Relaxed point defects in MoTeSe (P63mc)

Each is one defect in a periodic cell, named by the atoms that it adds and removes. Nearby atoms may have rearranged, and its site needn't be the most stable one. Unless it was free, the lattice is the bulk crystal's, which may come from another functional.

Se in place of one Mo atom (Mo17Se19Te18, charge -1, atomic moments summing to 0.8 μB), relaxed in r2SCAN+rVV10:
54
Lattice="10.2663 0 0 5.1332 8.8909 0 0 0 13.5895" pbc="T T T"
Se 1.967 0.949 1.635
Se 5.156 0.963 1.718
Se 8.336 0.952 1.652
Se 11.95 6.929 1.74
Se 3.384 3.961 1.792
Se 6.828 3.98 1.779
Se 5.123 6.93 1.773
Se 8.581 6.913 1.778
Se 10.251 3.983 1.851
Se 10.294 1.074 3.273
Mo 3.537 1.945 3.355
Mo 6.739 1.988 3.356
Mo 5.105 4.963 3.365
Mo 8.547 4.976 3.365
Mo 11.929 5.021 3.368
Mo 6.913 7.924 3.355
Mo 10.29 7.91 3.398
Mo 13.594 7.894 3.365
Te 3.382 3.965 5.196
Te 6.829 3.986 5.211
Te 5.13 6.942 5.213
Te 8.564 6.905 5.236
Te 1.84 0.98 5.295
Te 5.151 0.98 5.29
Te 8.46 1.005 5.279
Te 10.244 4.034 5.293
Te 11.964 6.912 5.286
Se 3.424 1.979 8.618
Se 6.852 1.98 8.618
Se 10.272 1.98 8.621
Se 5.133 4.94 8.61
Se 8.56 4.938 8.615
Se 11.976 4.938 8.614
Se 6.848 7.904 8.616
Se 10.268 7.901 8.614
Se 13.692 7.907 8.614
Mo 1.719 0.992 10.222
Mo 5.141 0.991 10.214
Mo 8.565 0.993 10.221
Mo 3.426 3.96 10.22
Mo 6.849 3.962 10.219
Mo 10.271 3.958 10.224
Mo 5.138 6.915 10.213
Mo 8.561 6.913 10.219
Mo 11.984 6.915 10.215
Te 3.432 1.979 12.07
Te 6.847 1.98 12.068
Te 10.271 1.976 12.084
Te 5.134 4.942 12.078
Te 8.559 4.937 12.087
Te 11.978 4.94 12.084
Te 6.845 7.896 12.07
Te 10.271 7.901 12.069
Te 13.693 7.898 12.069

Te in place of one Mo atom (Mo17Se18Te19, charge +2), relaxed in r2SCAN+rVV10:
54
Lattice="10.2663 0 0 5.1332 8.8909 0 0 0 13.5895" pbc="T T T"
Se 1.918 0.82 1.743
Se 10.244 4.281 1.725
Se 8.346 0.843 1.762
Se 5.135 0.964 1.775
Se 11.947 6.954 1.799
Se 3.394 3.931 1.878
Se 6.883 3.938 1.911
Se 5.136 6.864 1.876
Se 8.596 6.966 1.86
Te 10.308 2.048 3.11
Mo 3.547 1.92 3.475
Mo 6.693 1.915 3.482
Mo 5.119 4.89 3.465
Mo 8.558 5.067 3.477
Mo 12.02 5.069 3.46
Mo 6.877 7.838 3.46
Mo 13.622 7.774 3.458
Mo 10.298 7.961 3.5
Te 1.723 0.934 5.291
Te 8.505 0.945 5.287
Te 3.384 3.932 5.314
Te 6.872 3.945 5.31
Te 10.254 4.084 5.334
Te 5.135 6.88 5.31
Te 5.124 0.997 5.432
Te 11.977 6.937 5.409
Te 8.575 6.962 5.38
Se 3.405 1.964 8.545
Se 6.857 1.96 8.54
Se 5.13 4.935 8.543
Se 8.567 4.927 8.544
Se 11.968 4.927 8.546
Se 6.839 7.916 8.547
Se 10.268 7.904 8.549
Se 13.689 7.913 8.546
Se 10.265 1.971 8.555
Mo 1.708 0.993 10.147
Mo 5.138 0.994 10.125
Mo 8.562 0.99 10.144
Mo 3.425 3.949 10.123
Mo 6.851 3.949 10.118
Mo 10.272 3.95 10.143
Mo 5.136 6.918 10.123
Mo 8.557 6.917 10.119
Mo 11.985 6.916 10.123
Te 3.427 1.98 11.995
Te 6.84 1.979 11.993
Te 10.264 1.977 12.015
Te 5.136 4.936 11.986
Te 8.545 4.943 11.986
Te 11.987 4.942 11.991
Te 6.843 7.892 11.993
Te 10.267 7.901 11.982
Te 13.691 7.894 11.996

Te in place of one Mo atom (Mo17Se18Te19, charge -2), relaxed in r2SCAN+rVV10:
54
Lattice="10.2663 0 0 5.1332 8.8909 0 0 0 13.5895" pbc="T T T"
Se 1.883 0.874 1.676
Se 8.377 0.881 1.658
Se 5.143 0.969 1.708
Se 10.259 4.178 1.672
Se 11.964 6.943 1.722
Se 3.394 3.937 1.788
Se 6.848 3.954 1.793
Se 5.135 6.907 1.796
Se 8.584 6.938 1.762
Te 10.264 2.001 3.224
Mo 3.532 1.939 3.369
Mo 6.731 1.962 3.366
Mo 5.112 4.92 3.369
Mo 8.546 5.02 3.367
Mo 11.992 5.049 3.371
Mo 6.902 7.848 3.365
Mo 13.627 7.817 3.371
Mo 10.286 7.923 3.398
Te 3.391 3.936 5.216
Te 6.854 3.951 5.209
Te 5.137 6.913 5.212
Te 1.822 0.919 5.298
Te 8.426 0.912 5.338
Te 5.146 0.989 5.302
Te 10.263 4.084 5.303
Te 8.567 6.928 5.253
Te 11.981 6.93 5.294
Se 3.422 1.974 8.613
Se 6.848 1.975 8.615
Se 10.268 1.977 8.616
Se 5.133 4.939 8.6
Se 8.558 4.937 8.612
Se 11.976 4.937 8.612
Se 6.842 7.9 8.611
Se 10.265 7.905 8.611
Se 13.692 7.906 8.611
Mo 1.715 0.988 10.218
Mo 5.137 0.993 10.217
Mo 8.56 0.991 10.219
Mo 3.429 3.954 10.213
Mo 6.843 3.956 10.211
Mo 10.27 3.956 10.222
Mo 5.136 6.91 10.213
Mo 8.558 6.916 10.213
Mo 11.984 6.918 10.21
Te 3.424 1.977 12.073
Te 6.846 1.979 12.075
Te 10.269 1.975 12.08
Te 5.135 4.937 12.081
Te 8.547 4.939 12.071
Te 11.986 4.942 12.069
Te 6.842 7.895 12.072
Te 10.269 7.901 12.07
Te 13.692 7.899 12.071

Te in place of one Mo atom (Mo17Se18Te19, charge +1, atomic moments summing to 0.9 μB), relaxed in r2SCAN+rVV10:
54
Lattice="10.2663 0 0 5.1332 8.8909 0 0 0 13.5895" pbc="T T T"
Se 1.95 0.714 1.607
Se 10.152 4.309 1.612
Se 8.61 6.952 1.741
Se 5.149 0.954 1.781
Se 3.412 3.948 1.777
Se 6.832 3.921 1.847
Se 5.097 6.91 1.842
Se 11.953 6.952 1.787
Se 8.515 0.96 2.023
Te 10.856 2.324 3.125
Mo 3.478 1.936 3.376
Mo 5.105 4.918 3.405
Mo 11.967 5.008 3.377
Mo 8.485 5.078 3.391
Mo 6.921 7.767 3.387
Mo 6.724 1.932 3.457
Mo 13.597 7.819 3.453
Mo 10.258 7.906 3.454
Te 1.758 0.832 5.265
Te 3.373 3.925 5.251
Te 6.822 3.947 5.265
Te 10.161 4.074 5.272
Te 5.116 6.889 5.265
Te 8.564 6.923 5.346
Te 8.397 0.896 5.385
Te 5.081 0.979 5.368
Te 11.944 6.882 5.361
Se 3.412 1.973 8.579
Se 6.845 1.974 8.58
Se 10.264 1.973 8.581
Se 5.13 4.937 8.575
Se 8.555 4.931 8.58
Se 11.969 4.93 8.578
Se 6.837 7.904 8.58
Se 10.265 7.905 8.577
Se 13.687 7.905 8.58
Mo 1.708 0.99 10.185
Mo 5.136 0.993 10.175
Mo 8.557 0.991 10.181
Mo 6.84 3.949 10.177
Mo 10.266 3.948 10.184
Mo 3.424 3.954 10.173
Mo 5.131 6.913 10.178
Mo 8.556 6.917 10.172
Mo 11.98 6.918 10.173
Te 3.426 1.978 12.026
Te 6.844 1.972 12.04
Te 10.261 1.973 12.046
Te 5.13 4.936 12.035
Te 8.542 4.94 12.021
Te 11.981 4.941 12.024
Te 6.839 7.892 12.023
Te 10.266 7.902 12.024
Te 13.684 7.904 12.036

Te in place of one Mo atom (Mo17Se18Te19, charge -1, atomic moments summing to 0.8 μB), loosely relaxed in r2SCAN+rVV10:
54
Lattice="10.2663 0 0 5.1332 8.8909 0 0 0 13.5895" pbc="T T T"
Se 10.332 4.241 1.605
Se 8.374 0.805 1.656
Se 5.146 0.959 1.72
Se 11.958 6.926 1.732
Se 1.819 0.898 1.765
Se 3.413 3.934 1.8
Se 6.865 3.935 1.795
Se 5.147 6.902 1.807
Se 8.6 6.908 1.791
Te 9.9 2.28 3.262
Mo 3.527 1.929 3.37
Mo 6.758 1.929 3.378
Mo 5.136 4.909 3.378
Mo 8.604 4.961 3.382
Mo 12.004 5.033 3.388
Mo 13.607 7.786 3.38
Mo 6.924 7.864 3.359
Mo 10.298 7.918 3.409
Te 1.777 0.923 5.218
Te 3.415 3.921 5.219
Te 6.871 3.93 5.227
Te 5.162 6.906 5.211
Te 8.573 6.913 5.245
Te 8.432 0.876 5.346
Te 5.135 0.98 5.306
Te 11.973 6.918 5.316
Te 10.305 4.132 5.402
Se 3.424 1.971 8.604
Se 6.848 1.975 8.605
Se 10.274 1.973 8.608
Se 5.138 4.94 8.596
Se 8.559 4.939 8.606
Se 11.986 4.935 8.606
Se 6.847 7.905 8.601
Se 10.267 7.907 8.601
Se 13.699 7.905 8.603
Mo 1.72 0.988 10.212
Mo 5.137 0.993 10.207
Mo 8.564 0.991 10.208
Mo 3.437 3.949 10.205
Mo 6.847 3.954 10.201
Mo 10.274 3.954 10.208
Mo 5.146 6.913 10.206
Mo 8.559 6.921 10.202
Mo 11.987 6.921 10.198
Te 11.993 4.942 12.048
Te 3.426 1.973 12.071
Te 6.848 1.978 12.061
Te 10.271 1.975 12.07
Te 5.141 4.937 12.068
Te 8.551 4.94 12.054
Te 6.85 7.9 12.071
Te 10.271 7.901 12.057
Te 13.695 7.898 12.056

Mo in place of one Se atom (Mo19Se17Te18, charge -2, atomic moments summing to 1.7 μB), relaxed in r2SCAN+rVV10:
54
Lattice="10.2663 0 0 5.1332 8.8909 0 0 0 13.5895" pbc="T T T"
Se 1.684 0.973 1.832
Se 5.103 0.973 1.832
Se 8.528 0.97 1.834
Se 3.388 3.93 1.846
Se 6.808 3.931 1.834
Se 10.242 3.934 1.831
Se 5.099 6.893 1.836
Se 8.527 6.896 1.843
Se 11.95 6.893 1.832
Mo 3.387 1.95 3.447
Mo 6.811 1.957 3.438
Mo 10.239 1.957 3.433
Mo 5.1 4.918 3.441
Mo 8.522 4.905 3.435
Mo 11.942 4.918 3.448
Mo 6.802 7.888 3.437
Mo 10.243 7.886 3.436
Mo 13.655 7.877 3.44
Te 1.661 0.978 5.316
Te 5.109 0.966 5.299
Te 8.531 0.971 5.307
Te 3.397 3.934 5.304
Te 6.81 3.93 5.299
Te 10.234 3.913 5.313
Te 5.101 6.894 5.299
Te 8.53 6.897 5.28
Te 11.945 6.902 5.303
Se 3.39 1.948 8.467
Se 6.917 2.007 8.512
Se 11.944 4.91 8.47
Se 5.168 4.955 8.547
Se 8.496 4.975 8.497
Se 6.854 7.826 8.498
Se 13.759 7.943 8.507
Se 10.226 7.871 8.596
Mo 10.97 2.384 8.838
Mo 5.149 1.018 10.114
Mo 8.639 1.03 10.066
Mo 3.436 3.949 10.058
Mo 6.895 3.975 10.15
Mo 5.181 6.943 10.147
Mo 12.022 6.907 10.112
Mo 1.843 0.726 10.209
Mo 10.106 4.193 10.213
Mo 8.469 6.859 10.21
Te 10.363 2.026 11.847
Te 6.899 1.949 11.953
Te 3.466 1.987 11.987
Te 5.101 4.917 11.961
Te 12.019 4.959 11.986
Te 10.288 7.904 11.95
Te 13.698 7.958 11.953
Te 8.465 4.955 12.163
Te 6.817 7.811 12.159

Mo in place of one Se atom (Mo19Se17Te18, charge +1, atomic moments summing to 0.8 μB), relaxed in r2SCAN+rVV10:
54
Lattice="10.2663 0 0 5.1332 8.8909 0 0 0 13.5895" pbc="T T T"
Se 1.716 0.994 1.792
Se 5.132 0.999 1.797
Se 8.549 0.994 1.794
Se 3.42 3.962 1.797
Se 6.84 3.961 1.797
Se 10.266 3.967 1.793
Se 5.13 6.923 1.797
Se 8.55 6.924 1.798
Se 11.979 6.926 1.797
Mo 3.417 1.984 3.4
Mo 6.84 1.984 3.4
Mo 10.263 1.982 3.38
Mo 5.127 4.945 3.399
Mo 8.548 4.942 3.399
Mo 11.974 4.945 3.399
Mo 6.834 7.909 3.399
Mo 10.262 7.908 3.396
Mo 13.686 7.908 3.402
Te 1.696 1.006 5.249
Te 5.132 0.996 5.25
Te 10.266 3.946 5.249
Te 8.553 6.924 5.249
Te 8.57 1.006 5.251
Te 3.421 3.962 5.253
Te 6.84 3.962 5.253
Te 5.132 6.92 5.254
Te 11.975 6.925 5.252
Se 3.408 1.978 8.539
Se 6.842 1.979 8.541
Se 5.121 4.938 8.55
Se 8.544 4.917 8.529
Se 11.971 4.933 8.536
Se 6.813 7.914 8.53
Se 10.252 7.9 8.539
Se 13.69 7.908 8.537
Mo 10.251 1.967 8.583
Mo 1.699 0.986 10.133
Mo 5.126 0.98 10.149
Mo 8.554 0.989 10.141
Mo 10.257 3.949 10.125
Mo 6.834 3.957 10.148
Mo 8.554 6.922 10.147
Mo 11.963 6.925 10.149
Mo 3.417 3.955 10.152
Mo 5.127 6.915 10.15
Te 3.415 1.984 12.025
Te 6.827 1.987 12.026
Te 10.258 1.976 12.028
Te 5.122 4.937 12.014
Te 8.534 4.943 12.021
Te 11.975 4.937 12.022
Te 6.832 7.884 12.026
Te 10.254 7.901 12.006
Te 13.684 7.886 12.028

Mo in place of one Se atom (Mo19Se17Te18, charge -1, atomic moments summing to 0.8 μB), loosely relaxed in r2SCAN+rVV10:
54
Lattice="10.2663 0 0 5.1332 8.8909 0 0 0 13.5895" pbc="T T T"
Se 1.687 0.97 1.824
Se 5.102 0.973 1.828
Se 8.523 0.967 1.824
Se 3.388 3.93 1.843
Se 6.807 3.932 1.831
Se 10.241 3.937 1.825
Se 5.097 6.891 1.831
Se 8.527 6.897 1.835
Se 11.951 6.893 1.827
Mo 3.388 1.948 3.443
Mo 6.81 1.956 3.434
Mo 10.236 1.954 3.417
Mo 5.099 4.917 3.44
Mo 8.521 4.909 3.431
Mo 11.941 4.92 3.443
Mo 6.803 7.884 3.431
Mo 10.242 7.884 3.429
Mo 13.655 7.878 3.434
Te 1.661 0.974 5.293
Te 5.11 0.965 5.294
Te 8.533 0.973 5.286
Te 3.392 3.931 5.296
Te 6.814 3.93 5.292
Te 10.231 3.914 5.293
Te 5.102 6.896 5.293
Te 8.529 6.898 5.276
Te 11.947 6.901 5.296
Se 3.398 1.942 8.47
Se 6.914 2.005 8.523
Se 5.151 4.944 8.538
Se 11.943 4.923 8.472
Se 8.499 4.986 8.516
Se 6.862 7.82 8.517
Se 13.753 7.94 8.52
Se 10.237 7.88 8.58
Mo 10.981 2.387 8.85
Mo 5.149 0.995 10.127
Mo 8.657 1.041 10.072
Mo 3.419 3.943 10.064
Mo 11.998 6.918 10.126
Mo 1.836 0.735 10.217
Mo 6.873 3.983 10.151
Mo 10.114 4.181 10.22
Mo 5.174 6.917 10.151
Mo 8.515 6.886 10.219
Te 10.361 2.025 11.878
Te 3.462 1.985 11.995
Te 6.905 1.952 11.951
Te 5.093 4.91 11.969
Te 12.014 4.958 11.995
Te 10.302 7.914 11.99
Te 13.702 7.959 11.952
Te 8.464 4.959 12.158
Te 6.819 7.806 12.155

Mo in place of one Te atom (Mo19Se18Te17, charge +2), relaxed in r2SCAN+rVV10:
54
Lattice="10.2663 0 0 5.1332 8.8909 0 0 0 13.5895" pbc="T T T"
Se 1.689 1.021 1.752
Se 5.136 1.008 1.753
Se 8.587 1.023 1.751
Se 10.271 3.949 1.76
Se 3.422 3.969 1.758
Se 6.85 3.97 1.757
Se 5.136 6.934 1.755
Se 8.554 6.931 1.756
Se 11.983 6.931 1.754
Mo 3.417 1.989 3.347
Mo 6.85 1.988 3.344
Mo 6.84 7.922 3.348
Mo 10.266 7.919 3.346
Mo 13.69 7.922 3.346
Mo 10.267 1.995 3.381
Mo 5.131 4.953 3.35
Mo 8.556 4.951 3.351
Mo 11.975 4.953 3.351
Te 1.723 1.002 5.215
Te 5.137 1.008 5.205
Te 8.548 1.002 5.214
Te 3.423 3.968 5.209
Te 6.847 3.967 5.208
Te 10.269 3.984 5.219
Te 5.135 6.934 5.207
Te 8.558 6.936 5.205
Te 11.981 6.937 5.206
Se 10.267 1.95 8.445
Se 5.134 4.917 8.646
Se 3.426 1.974 8.679
Se 6.831 1.982 8.674
Se 8.54 4.917 8.691
Se 11.987 4.906 8.691
Se 13.701 7.85 8.673
Se 6.838 7.854 8.681
Se 10.259 7.873 8.67
Mo 1.578 1.037 10.231
Mo 8.684 1.036 10.208
Mo 5.136 0.956 10.262
Mo 10.264 3.756 10.255
Mo 3.458 3.953 10.269
Mo 6.815 3.961 10.269
Mo 5.14 6.852 10.266
Mo 8.567 6.899 10.289
Mo 11.97 6.901 10.27
Mo 10.243 1.892 11.942
Te 3.373 1.961 12.111
Te 6.903 1.962 12.106
Te 8.575 4.854 12.14
Te 11.959 4.865 12.121
Te 6.798 7.928 12.137
Te 13.728 7.926 12.115
Te 5.124 4.909 12.178
Te 10.274 7.888 12.153

Mo in place of one Te atom (Mo19Se18Te17, charge -2), relaxed in r2SCAN+rVV10:
54
Lattice="10.2663 0 0 5.1332 8.8909 0 0 0 13.5895" pbc="T T T"
Se 1.679 0.973 1.821
Se 5.112 0.966 1.816
Se 8.548 0.97 1.831
Se 3.394 3.921 1.822
Se 6.828 3.921 1.822
Se 10.249 3.914 1.819
Se 5.111 6.893 1.821
Se 8.537 6.889 1.837
Se 11.959 6.898 1.826
Mo 3.398 1.941 3.428
Mo 6.818 1.944 3.427
Mo 10.251 1.959 3.445
Mo 5.112 4.911 3.416
Mo 8.54 4.894 3.431
Mo 11.948 4.912 3.428
Mo 6.81 7.883 3.428
Mo 10.252 7.888 3.428
Mo 13.669 7.876 3.429
Te 1.692 0.963 5.303
Te 5.117 0.965 5.295
Te 8.536 0.963 5.308
Te 3.405 3.926 5.279
Te 6.813 3.92 5.282
Te 10.252 3.928 5.303
Te 5.108 6.882 5.284
Te 8.541 6.894 5.27
Te 11.958 6.897 5.293
Se 8.413 4.984 8.462
Se 6.809 7.76 8.468
Se 3.451 1.99 8.593
Se 6.862 1.969 8.637
Se 10.344 2.027 8.642
Se 5.078 4.914 8.637
Se 12.014 4.97 8.592
Se 10.26 7.901 8.626
Se 13.691 7.94 8.633
Mo 1.822 0.765 10.095
Mo 10.132 4.178 10.084
Mo 5.117 0.993 10.211
Mo 8.647 1.05 10.212
Mo 6.841 3.982 10.208
Mo 5.152 6.907 10.214
Mo 8.491 6.879 10.173
Mo 11.983 6.914 10.21
Mo 3.411 3.945 10.282
Mo 10.939 2.37 11.417
Te 10.243 7.89 12.033
Te 6.923 1.982 12.059
Te 5.136 4.942 12.083
Te 8.534 4.923 12.084
Te 6.82 7.89 12.089
Te 13.738 7.985 12.062
Te 3.38 1.956 12.165
Te 11.948 4.923 12.156

Mo in place of one Te atom (Mo19Se18Te17, charge +1, atomic moments summing to 0.9 μB), loosely relaxed in r2SCAN+rVV10:
54
Lattice="10.2663 0 0 5.1332 8.8909 0 0 0 13.5895" pbc="T T T"
Se 1.69 1.018 1.764
Se 5.136 1.004 1.763
Se 8.585 1.019 1.763
Se 10.27 3.946 1.77
Se 3.42 3.964 1.767
Se 6.849 3.964 1.765
Se 5.134 6.932 1.764
Se 8.556 6.929 1.765
Se 11.982 6.93 1.765
Mo 3.418 1.985 3.36
Mo 6.848 1.985 3.358
Mo 10.267 1.991 3.394
Mo 5.13 4.949 3.36
Mo 8.556 4.948 3.363
Mo 11.974 4.95 3.362
Mo 6.84 7.918 3.359
Mo 10.266 7.917 3.361
Mo 13.69 7.919 3.359
Te 1.723 0.996 5.228
Te 5.136 1.005 5.219
Te 8.548 0.997 5.227
Te 3.422 3.964 5.22
Te 6.847 3.964 5.218
Te 10.269 3.98 5.231
Te 5.135 6.929 5.217
Te 8.557 6.932 5.218
Te 11.981 6.933 5.219
Se 10.266 1.955 8.45
Se 5.133 4.916 8.623
Se 3.426 1.971 8.666
Se 6.834 1.973 8.672
Se 8.545 4.918 8.671
Se 11.986 4.914 8.674
Se 6.838 7.863 8.664
Se 10.257 7.876 8.659
Se 13.695 7.859 8.67
Mo 1.582 1.031 10.208
Mo 5.136 0.958 10.249
Mo 8.707 1.047 10.211
Mo 10.261 3.783 10.227
Mo 3.454 3.953 10.255
Mo 6.808 3.96 10.26
Mo 5.135 6.845 10.257
Mo 8.566 6.902 10.279
Mo 11.968 6.905 10.257
Mo 10.264 1.91 12.002
Te 3.365 1.961 12.092
Te 6.911 1.968 12.086
Te 8.579 4.847 12.121
Te 11.953 4.867 12.103
Te 6.788 7.938 12.116
Te 10.272 7.891 12.135
Te 13.736 7.93 12.093
Te 5.123 4.91 12.159

Mo in place of one Te atom (Mo19Se18Te17, charge -1, atomic moments summing to 0.8 μB), loosely relaxed in r2SCAN+rVV10:
54
Lattice="10.2663 0 0 5.1332 8.8909 0 0 0 13.5895" pbc="T T T"
Se 1.68 0.97 1.823
Se 5.115 0.967 1.819
Se 8.546 0.972 1.826
Se 3.393 3.924 1.82
Se 6.826 3.926 1.822
Se 10.245 3.918 1.824
Se 5.11 6.897 1.822
Se 8.537 6.893 1.829
Se 11.959 6.898 1.822
Mo 3.398 1.944 3.424
Mo 6.823 1.947 3.425
Mo 10.246 1.952 3.441
Mo 5.107 4.912 3.415
Mo 8.533 4.909 3.427
Mo 11.948 4.917 3.424
Mo 6.817 7.88 3.426
Mo 10.248 7.884 3.424
Mo 13.665 7.882 3.425
Te 1.695 0.963 5.292
Te 5.116 0.966 5.288
Te 8.537 0.966 5.296
Te 3.4 3.928 5.275
Te 6.816 3.927 5.276
Te 10.248 3.934 5.293
Te 5.108 6.886 5.278
Te 8.541 6.897 5.275
Te 11.958 6.897 5.286
Se 8.414 4.985 8.469
Se 6.813 7.76 8.47
Se 3.457 1.985 8.591
Se 6.874 1.971 8.643
Se 5.084 4.914 8.637
Se 12.011 4.974 8.589
Se 10.263 7.902 8.634
Se 13.699 7.939 8.64
Se 10.36 2.03 8.682
Mo 1.841 0.745 10.102
Mo 10.127 4.195 10.094
Mo 5.132 1.003 10.217
Mo 8.646 1.044 10.224
Mo 6.839 3.982 10.217
Mo 5.154 6.901 10.219
Mo 8.486 6.878 10.178
Mo 11.994 6.914 10.217
Mo 3.412 3.947 10.266
Mo 10.891 2.338 11.433
Te 10.243 7.89 12.034
Te 3.382 1.946 12.121
Te 6.931 1.985 12.07
Te 5.125 4.934 12.092
Te 8.525 4.928 12.095
Te 11.934 4.922 12.118
Te 6.82 7.877 12.1
Te 13.742 7.981 12.073

One Te vacancy (Mo38Se38Te37, charge -2), relaxed in r2SCAN+rVV10:
113
Lattice="-11.9774 -8.8909 0 -13.6884 5.9273 0 -6.8442 0 -13.5895" pbc="T T T"
Se -17.11 -7.909 -11.805
Se -25.666 -4.955 -11.797
Se -22.249 -4.947 -11.804
Se -18.822 -4.944 -11.804
Se -15.397 -4.944 -11.803
Se -27.376 -1.985 -11.802
Se -23.958 -1.986 -11.803
Se -20.532 -1.981 -11.807
Se -17.105 -1.978 -11.803
Se -13.687 -1.98 -11.796
Se -10.271 -1.979 -11.802
Se -25.667 0.981 -11.802
Se -22.245 0.982 -11.806
Se -18.814 0.985 -11.805
Se -15.389 0.986 -11.796
Se -11.986 0.987 -11.796
Se -8.561 0.985 -11.804
Se -20.532 3.947 -11.807
Se -17.104 3.943 -11.804
Mo -18.823 -6.922 -10.199
Mo -15.399 -6.921 -10.199
Mo -27.375 -3.959 -10.195
Mo -23.957 -3.96 -10.195
Mo -20.537 -3.956 -10.201
Mo -17.108 -3.956 -10.2
Mo -13.687 -3.956 -10.194
Mo -25.668 -0.995 -10.196
Mo -22.246 -0.994 -10.202
Mo -18.821 -0.992 -10.201
Mo -15.397 -0.991 -10.193
Mo -11.979 -0.99 -10.193
Mo -8.557 -0.994 -10.201
Mo -23.956 1.97 -10.2
Mo -20.531 1.969 -10.203
Mo -17.106 1.97 -10.195
Mo -13.688 1.97 -10.18
Mo -10.271 1.97 -10.196
Mo -18.819 4.932 -10.202
Te -17.11 -7.911 -8.341
Te -22.243 -4.946 -8.336
Te -18.823 -4.942 -8.346
Te -15.399 -4.947 -8.338
Te -11.975 -4.946 -8.336
Te -27.379 -1.981 -8.335
Te -23.955 -1.981 -8.339
Te -20.532 -1.978 -8.342
Te -17.111 -1.98 -8.339
Te -13.686 -1.981 -8.333
Te -10.265 -1.983 -8.339
Te -22.243 0.981 -8.342
Te -18.821 0.982 -8.341
Te -15.401 0.981 -8.327
Te -11.971 0.982 -8.326
Te -8.556 0.98 -8.34
Te -20.531 3.943 -8.346
Te -17.11 3.947 -8.338
Te -13.688 3.949 -8.329
Se -18.819 -6.893 -5.184
Se -20.548 -3.94 -5.085
Se -17.105 -3.937 -5.082
Se -8.549 -1.006 -5.056
Se -5.132 -1.012 -5.059
Se -15.485 -6.963 -5.003
Se -12.007 -6.933 -5.011
Se -23.969 -3.97 -5.024
Se -13.685 -3.961 -5.027
Se -10.264 -3.965 -5.008
Se -22.26 -1.014 -5.018
Se -18.821 -1.008 -5.024
Se -15.385 -0.995 -5.005
Se -11.951 -0.998 -5.007
Se -20.533 1.933 -5.029
Se -10.181 1.925 -4.998
Se -17.098 1.965 -5.004
Se -13.664 1.96 -5.004
Se -15.419 4.925 -5.006
Mo -18.831 -4.969 -3.579
Mo -15.431 -4.931 -3.452
Mo -6.841 -2.003 -3.451
Mo -8.311 0.92 -3.476
Mo -5.367 0.916 -3.483
Mo -13.732 -7.919 -3.419
Mo -11.986 -4.952 -3.414
Mo -8.555 -4.971 -3.414
Mo -22.216 -4.931 -3.449
Mo -23.974 -1.998 -3.412
Mo -20.534 -2.01 -3.431
Mo -17.11 -2.005 -3.428
Mo -13.672 -1.992 -3.409
Mo -10.232 -1.98 -3.41
Mo -18.818 0.964 -3.419
Mo -15.382 0.977 -3.399
Mo -11.933 0.973 -3.415
Mo -13.693 3.94 -3.407
Mo -17.137 3.951 -3.408
Te -15.594 -6.947 -1.639
Te -12.018 -6.932 -1.564
Te -20.459 -4.066 -1.612
Te -17.195 -4.065 -1.614
Te -23.93 -3.986 -1.57
Te -13.72 -3.983 -1.572
Te -10.259 -3.962 -1.563
Te -6.841 -3.967 -1.575
Te -22.24 -1.033 -1.564
Te -18.823 -1.028 -1.572
Te -15.403 -1.024 -1.559
Te -11.945 -0.99 -1.557
Te -5.224 -0.956 -1.55
Te -10.07 1.943 -1.633
Te -17.117 1.971 -1.559
Te -13.646 1.964 -1.554
Te -15.427 4.941 -1.556
Te -8.461 -0.956 -1.55
